Relaxed structures from a DFT study of these cases:
- an O vacancy with added N near the interface of amorphous Al2O3 on amorphous InGaZnO4
- an O vacancy near the interface of amorphous Al2O3 on amorphous InGaZnO4

They can include metastable forms and reference structures, such as a clean host or a free molecule. Learned potentials proposed many of the starting structures, and made any amorphous part.

A periodic cell (Al52Ga20In20NO157Zn20, charge +1), relaxed in r2SCAN:
270
Lattice="11 0 0 0 11 0 0 0 25.6374" pbc="T T T"
O 0.108 9.903 0.16
Ga 8.549 3.506 0.254
O 4.031 5.979 0.333
O 7.287 9.002 0.444
In 2.823 4.199 0.463
N 5.407 6.752 0.635
Zn 3.457 0.743 0.658
Zn 6.369 10.615 0.817
In 9.285 8.961 1.034
Ga 6.385 5.201 1.135
O 1.431 7.893 1.112
In 3.567 7.909 1.112
O 5.806 3.3 1.245
O 8.268 5.12 1.183
In 0.195 6.227 1.232
O 9.528 2.747 1.62
Zn 0.468 2.807 1.622
O 0.492 0.823 1.723
O 2.981 2.377 1.665
O 3.331 10.016 1.666
Zn 1.408 9.896 1.769
O 1.183 4.562 2.126
O 5.718 0.275 2.482
O 9.721 7.347 2.487
O 8.814 10.444 2.498
Ga 5.93 2.109 2.596
Ga 10.356 0.262 3.081
O 6.412 5.595 3.077
Zn 8.486 5.761 3.117
O 4.309 7.797 3.102
Ga 2.913 2.071 3.494
Zn 9.038 2.843 3.47
O 0.402 9.684 3.482
O 1.141 6.718 3.623
In 4.261 9.945 3.63
O 7.364 2 3.7
O 4.691 2.652 3.915
Ga 10.788 7.936 3.94
Ga 1.4 4.885 3.99
Zn 5.078 4.677 4.125
In 7.466 10.904 4.219
O 2.881 0.421 4.253
O 1.569 3.012 4.277
O 9.458 4.507 4.316
Zn 2.944 7.128 4.307
In 6.087 7.356 4.347
O 10.148 1.383 4.518
O 6.064 9.406 4.526
O 3.257 5.169 4.562
Zn 1.55 10.16 5.026
O 7.991 6.871 5.068
O 2.964 8.848 5.17
Ga 5.673 2.391 5.616
Zn 0.12 2.93 5.639
O 6.248 4.145 5.62
O 8.794 10.082 5.636
O 10.701 8.081 5.727
O 0.899 4.939 5.885
O 6.622 0.906 5.961
In 8.357 4.936 6.029
O 5.048 6.789 6.121
In 2.783 4.104 6.452
O 4.08 2.345 6.594
In 9.814 0.539 6.67
In 8.752 8.22 6.677
Zn 0.338 6.545 6.774
O 0.883 10.746 6.752
O 9.692 2.663 7.018
In 3.927 8.296 6.969
Zn 2.716 0.909 7.07
O 1.473 2.553 7.156
O 4.201 10.397 7.318
Zn 5.69 5.406 7.416
O 9.481 6.247 7.415
O 1.808 7.662 7.611
In 6.424 10.814 7.713
O 7.035 8.783 7.803
O 7.45 4.47 7.863
Ga 0.855 9.269 7.894
O 4.02 4.521 8.065
O 8.455 0.428 8.328
In 8.066 2.575 8.546
O 10.146 8.915 8.483
O 6.045 1.895 8.607
Ga 4.375 2.71 8.569
In 0.251 3.076 8.791
O 3.306 1.169 9.082
Zn 8.579 5.543 9.065
O 4.211 8.328 9.078
Ga 3.888 10.224 9.219
O 5.924 6.125 9.292
O 1.965 9.756 9.349
O 10.94 1.089 9.391
Zn 2.26 7.601 9.598
O 9.474 3.838 9.659
In 6.322 8.159 9.675
O 5.688 10.42 9.852
Zn 1.631 0.538 10.044
O 1.693 3.917 10.01
Ga 9.993 7.939 10.08
O 8.324 7.096 10.229
Ga 4.687 5.278 10.332
In 9.374 0.181 10.365
O 4.528 3.403 10.401
O 0.484 6.943 10.383
Zn 6.024 1.342 10.545
O 7.95 1.706 10.635
O 3.191 6.386 10.77
Ga 2.861 3.019 11.208
O 9.755 9.371 11.275
O 2.163 1.394 11.648
In 1.2 5.345 11.609
In 9.169 3.006 11.714
O 3.404 9.343 11.796
O 5.425 5.913 12.019
Zn 7.503 6.346 11.968
Ga 4.23 7.496 11.965
O 5.916 8.461 11.963
O 5.186 1.219 12.247
O 10.995 3.642 12.279
Zn 5.026 10.317 12.336
O 8.127 4.631 12.437
O 10.078 1.001 12.469
O 2.807 4.216 12.576
Ga 0.88 1.244 12.933
Ga 9.807 8.938 13.082
O 8.312 7.774 13.232
Ga 2.29 9.111 13.276
Zn 4.358 4.876 13.421
O 0.546 8.273 13.394
O 3.25 7.356 13.491
O 0.539 5.617 13.63
Ga 5.947 2.019 13.672
O 7.813 2.188 13.728
Ga 6.695 8.45 13.78
O 1.498 10.745 13.83
O 5.883 3.823 14.005
Al 0.06 3.986 14.079
Al 7.737 4.082 14.066
O 6.257 10.204 14.05
O 0.807 2.376 14.342
Al 0.64 6.99 14.633
O 9.519 9.985 14.562
In 9.32 1.099 14.761
O 9.416 3.793 14.845
O 7.455 5.598 15.043
O 3.095 9.247 15.079
O 5.727 7.622 15.221
O 4.123 5.7 15.324
Al 3.632 7.519 15.305
O 5.334 1.459 15.367
O 10.207 7.267 15.606
Al 1.911 10.454 15.569
O 1.971 6.773 15.722
Al 6.187 10.935 15.657
O 3.057 3.383 15.774
Al 5.817 5.72 15.827
O 0.673 4.245 16.003
Al 2.454 5.043 16.046
Al 8.647 6.511 16.034
Al 9.826 9.009 16.048
Al 1.392 2.497 16.059
O 7.832 0.316 16.206
O 2.238 0.981 16.286
O 8.178 8.273 16.327
O 0.47 9.687 16.349
Al 4.593 2.772 16.383
O 10.51 1.865 16.508
Al 9.799 3.573 16.665
O 5.732 4.122 16.767
O 5.531 9.765 16.791
Al 6.515 8.238 16.926
O 8.059 2.817 17.231
O 8.932 5.157 17.176
O 3.96 7.669 17.283
O 6.654 6.41 17.366
Al 7.279 4.343 17.598
O 2.734 10.175 17.728
Al 7.889 1.157 17.759
O 2.521 5.2 17.822
Al 4.188 9.317 17.836
O 4.283 1.946 17.901
O 1.54 2.576 18.04
Al 2.633 1.044 18.126
Al 0.997 9.59 18.06
Al 2.741 6.862 18.322
O 10.32 3.515 18.481
O 1.38 7.944 18.53
O 10.18 9.088 18.516
O 6.476 0.548 18.648
Al 10.867 1.783 18.605
Al 1.182 4.292 18.645
O 6.764 8.522 18.711
O 0.846 0.208 18.822
O 9.297 0.809 18.759
O 0.141 5.729 18.905
Al 7.223 6.807 19.129
Al 9.472 5.029 19.226
Al 10.706 7.432 19.234
O 7.474 4.742 19.312
O 8.958 6.821 19.321
Al 5.093 1.512 19.443
O 4.565 9.358 19.627
Al 9.459 10.279 19.626
Al 6.382 9.987 19.792
O 3.371 0.875 19.873
O 3.483 6.713 19.936
O 1.944 4.227 20.334
O 5.963 6.41 20.332
O 0.436 1.925 20.437
O 5.928 2.85 20.419
O 7.989 10.156 20.521
Al 0.918 0.205 20.712
Al 6.195 4.652 20.733
Al 4.85 7.775 20.721
O 2.022 9.778 20.823
O 5.617 0.38 20.908
O 9.801 4.651 20.945
Al 3.719 10.443 20.942
O 0.115 7.481 20.954
Al 2.978 5.471 21.086
O 10.406 10.345 21.069
Al 1.305 3.002 21.458
O 6.176 8.802 21.481
Al 6.593 1.735 21.713
Al 1.628 8.179 21.73
O 4.408 4.61 21.776
Al 0.083 5.786 21.773
O 3.587 8.309 21.936
O 1.845 6.317 22.135
Al 7.593 9.581 22.143
O 7.208 4.854 22.219
O 8.218 2.353 22.27
Al 8.902 4.213 22.438
O 0.948 0.438 22.538
O 2.683 2.388 22.457
O 0.539 4.026 22.636
Al 10.563 10.198 22.848
O 3.845 10.911 22.762
Al 4.136 3.259 22.906
O 9.821 5.978 23.003
O 9.02 9.014 23.029
O 7.13 0.111 23.096
O 5.542 2.158 23.116
O 0.708 8.824 23.241
Al 2.42 0.81 23.304
Al 6.536 5.687 23.624
O 5.248 6.862 23.608
Al 4.11 8.189 23.582
Al 5.369 0.045 23.711
Al 8.422 1.366 23.761
Al 9.284 7.397 23.791
O 9.902 0.462 24.113
O 9.39 3.745 24.212
Al 0.171 3.922 24.323
O 7.642 6.969 24.258
O 5.373 9.303 24.291
O 4.029 3.322 24.671
O 2.822 8.323 24.733
O 6.498 4.436 24.845
O 2.087 0.456 24.964
Al 6.312 7.899 24.988
Al 1.021 8.483 24.987
Al 5.794 2.726 25.067
O 7.562 2.024 25.177
O 1.072 5.145 25.236
O 5.23 0.843 25.332
O 0.558 2.503 25.266
O 10.279 7.56 25.278
Al 0.334 0.715 25.413

A periodic cell (Al52Ga20In20NO157Zn20, charge +3), relaxed in r2SCAN:
270
Lattice="11 0 0 0 11 0 0 0 25.6374" pbc="T T T"
Ga 8.423 3.614 0.118
O 0.24 10.025 0.146
In 2.354 3.588 0.192
O 7.433 9.095 0.33
Zn 3.585 0.682 0.69
Zn 6.511 10.699 0.804
N 4.574 6.034 0.965
O 8.194 5.248 1.142
O 1.522 7.973 1.12
In 3.618 8.054 1.053
In 9.396 9.028 1.083
O 5.89 3.192 1.244
Ga 6.343 5.036 1.238
O 3.589 5.352 1.215
In 0.34 6.291 1.332
O 9.131 2.708 1.55
Zn 0.001 2.905 1.631
O 0.4 0.974 1.677
O 3.052 2.279 1.669
O 3.327 10.04 1.677
Zn 1.419 10.016 1.789
O 0.841 4.477 2.238
O 5.639 0.266 2.367
O 9.761 7.407 2.495
O 8.803 10.47 2.518
Ga 5.887 2.051 2.635
O 4.435 7.847 2.998
Ga 10.348 0.321 3.07
O 6.336 5.648 3.051
Zn 8.506 5.848 3.068
Ga 2.9 2.061 3.485
Zn 8.887 2.881 3.473
O 1.17 6.732 3.544
O 0.404 9.744 3.464
In 4.337 9.984 3.641
O 7.262 1.963 3.812
O 4.667 2.659 3.915
Ga 10.832 7.967 3.944
Ga 1.322 4.868 4.009
O 2.888 0.392 4.211
Zn 5.035 4.694 4.168
Zn 3.004 7.127 4.197
O 9.359 4.543 4.261
O 10.079 1.504 4.402
O 1.665 3.013 4.388
In 6.131 7.411 4.383
In 7.62 10.945 4.413
O 3.21 5.203 4.515
O 6.163 9.464 4.498
O 8.034 6.92 5.028
Zn 1.596 10.125 5.015
O 3.041 8.816 5.106
Ga 5.693 2.369 5.602
Zn 0.085 2.767 5.624
O 6.234 4.144 5.603
O 10.762 8.07 5.724
O 8.962 10.15 5.785
O 0.821 4.893 5.863
In 8.335 4.976 6.003
O 6.624 0.896 6.059
O 5.077 6.769 6.09
In 2.73 4.012 6.366
O 4.075 2.288 6.562
In 8.788 8.233 6.695
Zn 0.339 6.502 6.766
O 0.986 10.679 6.764
In 3.938 8.246 6.966
In 9.94 0.43 7.097
Zn 2.737 0.854 7.071
O 9.684 2.559 7.078
O 1.44 2.489 7.151
Zn 5.655 5.349 7.408
O 9.47 6.258 7.4
O 4.188 10.335 7.35
O 1.852 7.584 7.589
O 7.455 4.463 7.829
O 7.021 8.762 7.784
In 6.367 10.795 7.787
Ga 0.919 9.18 7.873
O 3.96 4.486 7.985
O 10.18 8.913 8.436
O 8.349 0.371 8.485
In 8.016 2.569 8.548
Ga 4.322 2.696 8.53
O 5.998 1.901 8.619
In 0.222 3.066 8.766
Zn 8.569 5.537 9.047
O 3.275 1.141 9.072
O 4.213 8.271 9.086
O 10.857 0.994 9.244
O 5.909 6.067 9.284
Ga 3.856 10.165 9.267
O 1.954 9.698 9.365
Zn 2.263 7.53 9.591
O 9.463 3.842 9.652
In 6.322 8.11 9.651
O 5.639 10.409 9.911
Zn 1.569 0.516 9.959
O 1.656 3.889 9.999
Ga 9.99 7.944 10.05
O 8.316 7.095 10.207
O 0.462 6.911 10.342
O 4.489 3.385 10.376
Ga 4.685 5.251 10.358
In 9.298 0.222 10.457
Zn 5.955 1.414 10.553
O 7.882 1.788 10.662
O 3.175 6.34 10.791
Ga 2.832 2.986 11.186
O 9.736 9.364 11.243
O 2.09 1.367 11.575
In 1.181 5.313 11.587
In 9.141 3.065 11.698
O 3.423 9.327 11.765
O 5.409 5.891 12.032
Zn 7.498 6.373 11.968
Ga 4.226 7.48 11.961
O 5.928 8.426 11.965
O 5.145 1.22 12.262
O 0.007 3.568 12.291
Zn 5.069 10.306 12.256
O 10.041 0.995 12.387
O 8.125 4.669 12.467
O 2.773 4.156 12.585
Ga 0.832 1.252 12.877
Ga 9.805 8.942 13.043
O 8.313 7.779 13.248
Ga 2.296 9.125 13.236
O 0.549 8.28 13.338
Zn 4.324 4.845 13.416
O 3.238 7.367 13.483
O 0.489 5.597 13.583
Ga 5.936 2.01 13.672
O 7.802 2.196 13.725
Ga 6.688 8.455 13.777
O 1.477 10.751 13.777
O 5.858 3.816 14.025
Al 0.031 3.964 14.078
Al 7.712 4.079 14.075
O 6.262 10.205 14.058
O 0.627 2.259 14.385
O 9.531 10.032 14.504
Al 0.638 6.987 14.557
In 9.349 1.157 14.748
O 9.39 3.789 14.855
O 7.435 5.589 15.062
O 3.044 9.248 15.085
O 5.719 7.619 15.23
O 4.09 5.694 15.329
Al 3.588 7.516 15.292
O 5.337 1.461 15.378
O 10.207 7.293 15.522
Al 1.841 10.456 15.509
O 1.934 6.759 15.685
Al 6.205 10.947 15.657
O 3.017 3.368 15.771
Al 5.786 5.716 15.817
O 0.649 4.231 15.939
Al 2.403 5.035 16.033
Al 8.672 6.523 15.97
Al 9.812 9.024 15.952
Al 1.353 2.477 16.077
O 7.86 0.351 16.198
O 2.184 0.943 16.302
O 8.185 8.277 16.302
Al 4.58 2.784 16.362
O 0.43 9.696 16.361
O 10.495 1.908 16.616
Al 9.81 3.637 16.675
O 5.717 4.13 16.784
O 5.542 9.778 16.814
Al 6.516 8.227 16.889
O 8.089 2.9 17.232
O 8.98 5.228 17.166
O 3.924 7.672 17.259
O 6.646 6.401 17.381
Al 7.288 4.424 17.575
Al 7.933 1.238 17.719
O 2.379 5.236 17.815
Al 4.178 9.305 17.826
O 2.723 10.155 17.824
O 4.241 1.949 17.873
O 1.539 2.584 18.047
Al 2.606 1.032 18.123
Al 0.964 9.581 18.072
Al 2.728 6.872 18.316
O 10.369 3.626 18.529
O 1.314 7.89 18.526
O 6.486 0.65 18.587
Al 10.867 1.82 18.594
O 10.197 9.123 18.617
O 6.79 8.537 18.674
O 0.826 0.218 18.838
O 9.273 0.886 18.813
Al 1.226 4.259 18.782
Al 7.259 6.831 19.104
O 7.493 4.747 19.321
O 9.005 6.812 19.297
Al 5.058 1.574 19.4
Al 9.452 5.024 19.356
Al 10.701 7.488 19.354
O 0.247 5.677 19.526
Al 6.416 10.101 19.575
Al 9.474 10.345 19.649
O 4.65 9.36 19.657
O 3.369 0.902 19.879
O 3.576 6.728 19.871
O 2.208 4.102 20.311
O 6.034 6.443 20.34
O 0.482 1.97 20.437
O 5.889 2.877 20.413
O 7.95 10.077 20.447
Al 0.943 0.231 20.71
Al 6.178 4.689 20.733
Al 4.917 7.792 20.744
O 5.64 0.359 20.844
O 2.066 9.771 20.851
Al 3.752 10.478 20.913
Al 3.048 5.494 21.02
O 9.584 4.742 21.117
O 0.01 7.665 21.076
O 10.374 10.479 21.113
Al 1.428 2.988 21.457
Al 6.558 1.712 21.646
Al 0.117 5.807 21.593
O 4.471 4.711 21.817
Al 1.636 8.192 21.765
O 6.217 8.611 21.811
O 1.862 6.355 21.954
O 3.66 8.196 22.001
Al 7.64 9.556 22.079
O 8.201 2.248 22.186
O 7.112 4.8 22.287
Al 8.704 3.966 22.381
O 1.018 0.458 22.54
O 2.777 2.397 22.473
O 0.63 4.07 22.52
O 3.878 10.889 22.742
Al 4.195 3.316 22.892
Al 10.616 10.262 22.866
O 7.155 0.079 23.038
O 9.074 9.08 23.034
O 5.542 2.129 23.074
O 10.4 6.084 23.239
Al 2.489 0.834 23.291
O 0.745 8.871 23.29
Al 4.24 8.252 23.624
Al 5.404 0.136 23.661
Al 8.41 1.278 23.71
Al 6.651 5.721 23.723
Al 9.561 7.487 23.751
O 9.947 0.525 24.108
O 9.295 3.916 24.095
Al 0.018 4.502 24.09
O 7.858 7.003 24.082
O 5.399 6.947 24.179
O 5.432 9.43 24.309
Al 6.689 8.216 24.637
O 4.087 3.443 24.655
O 2.896 8.343 24.721
O 6.559 4.446 24.914
O 2.147 0.743 24.98
O 7.55 2.039 25.03
Al 1.071 8.546 25.027
Al 5.788 2.7 25.077
O 0.455 2.739 25.241
O 5.262 0.881 25.294
O 1.125 5.251 25.273
O 10.351 7.679 25.35
Al 0.358 0.87 25.396

A periodic cell (Al52Ga20In20NO157Zn20, charge +3), relaxed in r2SCAN:
270
Lattice="11 0 0 0 11 0 0 0 25.6374" pbc="T T T"
Ga 8.408 3.591 0.117
In 2.363 3.629 0.183
O 0.275 10.033 0.16
O 7.565 9.352 0.34
Zn 6.893 0.15 0.746
Zn 3.642 0.688 0.7
O 4.954 5.975 0.714
In 3.589 7.991 1.028
O 1.5 7.942 1.106
In 9.472 9.101 1.12
O 5.919 3.163 1.23
O 8.243 5.251 1.168
Ga 6.412 4.978 1.347
In 0.277 6.291 1.324
O 3.106 2.337 1.648
O 9.14 2.708 1.554
Zn 0.009 2.929 1.628
O 3.351 10.01 1.615
O 0.437 1.002 1.681
Zn 1.463 10.034 1.791
O 0.908 4.492 2.204
O 5.685 0.305 2.254
O 9.769 7.445 2.514
O 8.848 10.563 2.523
Ga 5.873 2.064 2.664
O 4.44 7.799 2.924
Ga 10.409 0.361 3.101
O 6.396 5.586 3.128
Zn 8.539 5.872 3.124
Ga 2.906 2.079 3.462
Zn 8.89 2.885 3.483
O 1.177 6.734 3.545
O 0.439 9.761 3.463
In 4.395 9.973 3.523
O 7.269 1.971 3.822
O 4.663 2.671 3.937
Ga 1.345 4.875 4.003
Ga 10.866 7.989 3.958
O 2.922 0.376 4.09
Zn 5.046 4.699 4.235
Zn 3.025 7.133 4.17
O 9.394 4.534 4.282
O 10.099 1.528 4.433
O 1.666 3.014 4.371
In 6.144 7.394 4.365
O 6.207 9.441 4.38
In 7.642 10.946 4.399
O 3.217 5.21 4.522
O 8.049 6.909 5.039
Zn 1.684 10.15 5.001
O 3.107 8.826 5.063
Ga 5.677 2.346 5.629
Zn 0.077 2.823 5.634
O 6.242 4.11 5.653
O 10.775 8.075 5.735
O 8.973 10.152 5.778
O 0.829 4.894 5.855
O 6.574 0.837 6.024
In 8.349 4.96 6.026
O 5.096 6.763 6.079
In 2.73 4.011 6.375
O 4.053 2.276 6.57
In 8.799 8.234 6.701
O 1.004 10.68 6.735
Zn 0.349 6.5 6.768
In 3.954 8.248 6.95
In 9.952 0.453 7.072
Zn 2.718 0.857 7.11
O 9.668 2.583 7.077
O 1.427 2.499 7.154
Zn 5.665 5.35 7.426
O 9.488 6.253 7.406
O 4.179 10.334 7.352
O 1.867 7.587 7.569
O 7.022 8.754 7.779
Ga 0.922 9.18 7.85
In 6.37 10.79 7.79
O 7.466 4.48 7.857
O 3.964 4.484 7.984
O 10.188 8.913 8.429
O 8.355 0.378 8.46
Ga 4.32 2.698 8.541
O 5.997 1.901 8.601
In 8.016 2.576 8.56
In 0.223 3.065 8.783
O 3.275 1.141 9.086
Zn 8.597 5.537 9.065
O 4.216 8.265 9.075
O 10.867 0.984 9.216
O 5.902 6.068 9.296
Ga 3.855 10.154 9.266
O 1.95 9.695 9.351
Zn 2.268 7.522 9.576
O 9.469 3.834 9.668
In 6.323 8.107 9.656
O 5.643 10.405 9.898
Zn 1.566 0.502 9.973
O 1.664 3.887 10.002
Ga 9.998 7.944 10.045
O 8.321 7.098 10.208
O 0.466 6.903 10.327
In 9.303 0.217 10.432
O 4.49 3.383 10.381
Ga 4.686 5.249 10.375
Zn 5.954 1.398 10.547
O 7.877 1.778 10.651
O 3.173 6.341 10.791
Ga 2.832 2.98 11.194
O 9.738 9.363 11.233
O 2.082 1.364 11.581
In 1.178 5.312 11.59
In 9.133 3.042 11.714
O 3.411 9.333 11.763
O 5.405 5.893 12.043
Zn 7.5 6.369 11.973
Ga 4.218 7.482 11.963
O 5.915 8.43 11.963
O 10.043 0.992 12.347
O 5.14 1.218 12.256
O 10.998 3.576 12.29
Zn 5.053 10.305 12.277
O 8.118 4.66 12.462
O 2.772 4.156 12.586
Ga 0.819 1.243 12.88
Ga 9.792 8.95 13.036
O 8.302 7.784 13.241
Ga 2.281 9.127 13.237
O 0.532 8.283 13.339
Zn 4.321 4.842 13.423
O 3.222 7.367 13.479
O 0.479 5.601 13.582
Ga 5.934 2.001 13.669
O 7.803 2.186 13.722
Ga 6.676 8.451 13.78
O 1.461 10.748 13.785
O 5.855 3.806 14.017
Al 0.015 3.968 14.078
Al 7.7 4.08 14.073
O 6.256 10.206 14.052
O 0.6 2.256 14.38
O 9.505 10.04 14.496
Al 0.621 6.99 14.56
In 9.334 1.161 14.787
O 9.373 3.789 14.861
O 7.419 5.591 15.056
O 3.033 9.249 15.077
O 5.705 7.617 15.227
O 4.079 5.693 15.324
Al 3.581 7.518 15.288
O 5.329 1.458 15.374
O 10.185 7.29 15.522
Al 1.832 10.453 15.525
O 1.921 6.763 15.684
Al 6.198 10.943 15.656
O 3.009 3.367 15.769
Al 5.774 5.72 15.822
O 0.639 4.233 15.926
Al 9.786 9.025 15.941
Al 2.39 5.033 16.023
Al 8.65 6.52 15.977
Al 1.337 2.483 16.07
O 7.843 0.346 16.22
O 2.17 0.956 16.289
O 8.167 8.277 16.304
Al 4.567 2.773 16.366
O 0.398 9.701 16.355
O 10.489 1.912 16.613
Al 9.787 3.629 16.68
O 5.701 4.126 16.78
O 5.527 9.772 16.794
Al 6.503 8.234 16.906
O 8.065 2.877 17.25
O 8.955 5.216 17.166
O 3.904 7.682 17.244
O 6.63 6.4 17.38
Al 7.269 4.405 17.58
Al 7.888 1.212 17.761
O 2.356 5.235 17.804
Al 4.153 9.327 17.796
O 2.681 10.154 17.773
O 4.236 1.924 17.875
O 1.527 2.587 18.045
Al 2.586 1.032 18.114
Al 0.93 9.583 18.066
Al 2.692 6.88 18.279
O 10.358 3.627 18.523
O 1.281 7.893 18.518
O 6.466 0.588 18.645
Al 10.859 1.825 18.596
O 10.174 9.128 18.63
O 6.771 8.521 18.694
O 0.815 0.22 18.838
O 9.274 0.904 18.809
Al 1.212 4.261 18.781
Al 7.238 6.816 19.11
O 7.479 4.741 19.322
O 8.984 6.801 19.307
Al 5.049 1.534 19.405
Al 9.44 5.016 19.356
Al 10.674 7.487 19.357
O 0.23 5.678 19.525
O 4.573 9.373 19.601
Al 6.393 10.008 19.728
Al 9.484 10.376 19.657
O 3.535 6.724 19.834
O 3.325 0.891 19.882
O 2.191 4.109 20.312
O 5.997 6.422 20.333
O 0.482 1.975 20.445
O 5.878 2.863 20.407
O 7.985 10.184 20.488
Al 4.868 7.789 20.638
Al 0.968 0.241 20.71
Al 6.155 4.673 20.725
O 5.571 0.368 20.887
O 2.059 9.756 20.86
Al 3.744 10.468 20.913
Al 3.027 5.507 21.008
O 9.588 4.699 21.112
O 10.978 7.65 21.084
O 10.409 10.477 21.111
Al 1.432 2.99 21.465
O 6.208 8.763 21.463
Al 0.09 5.799 21.609
Al 6.517 1.711 21.67
O 4.455 4.722 21.793
Al 1.6 8.19 21.753
O 1.84 6.36 21.96
O 3.68 8.169 21.961
Al 7.634 9.544 22.076
O 8.18 2.211 22.214
O 7.129 4.801 22.265
Al 8.702 3.926 22.372
O 2.792 2.402 22.482
O 0.637 4.078 22.533
O 1.041 0.462 22.55
O 3.876 10.845 22.771
Al 4.19 3.355 22.897
Al 10.626 10.257 22.854
O 9.063 9.053 23.013
O 7.126 0.046 23.056
O 5.581 2.249 23.095
Al 2.513 0.839 23.306
O 10.307 6.051 23.255
O 0.729 8.868 23.282
Al 4.168 8.161 23.6
Al 8.406 1.225 23.716
Al 6.665 5.645 23.73
Al 5.405 10.954 23.682
Al 9.484 7.473 23.768
O 5.11 6.617 24.036
O 9.96 0.503 24.11
O 9.294 3.823 24.093
Al 0.005 4.459 24.106
O 7.727 7.043 24.119
O 5.509 9.215 24.174
O 4.093 3.493 24.669
O 2.846 8.334 24.694
O 6.694 4.333 24.89
O 2.168 0.776 24.997
Al 5.773 2.67 25.024
Al 6.723 8.219 24.997
Al 1.05 8.535 25.012
O 7.561 1.85 25.144
O 5.238 0.843 25.212
O 0.464 2.762 25.237
O 1.114 5.276 25.263
O 10.309 7.693 25.349
Al 0.387 0.883 25.393
N 5.313 7.033 25.578
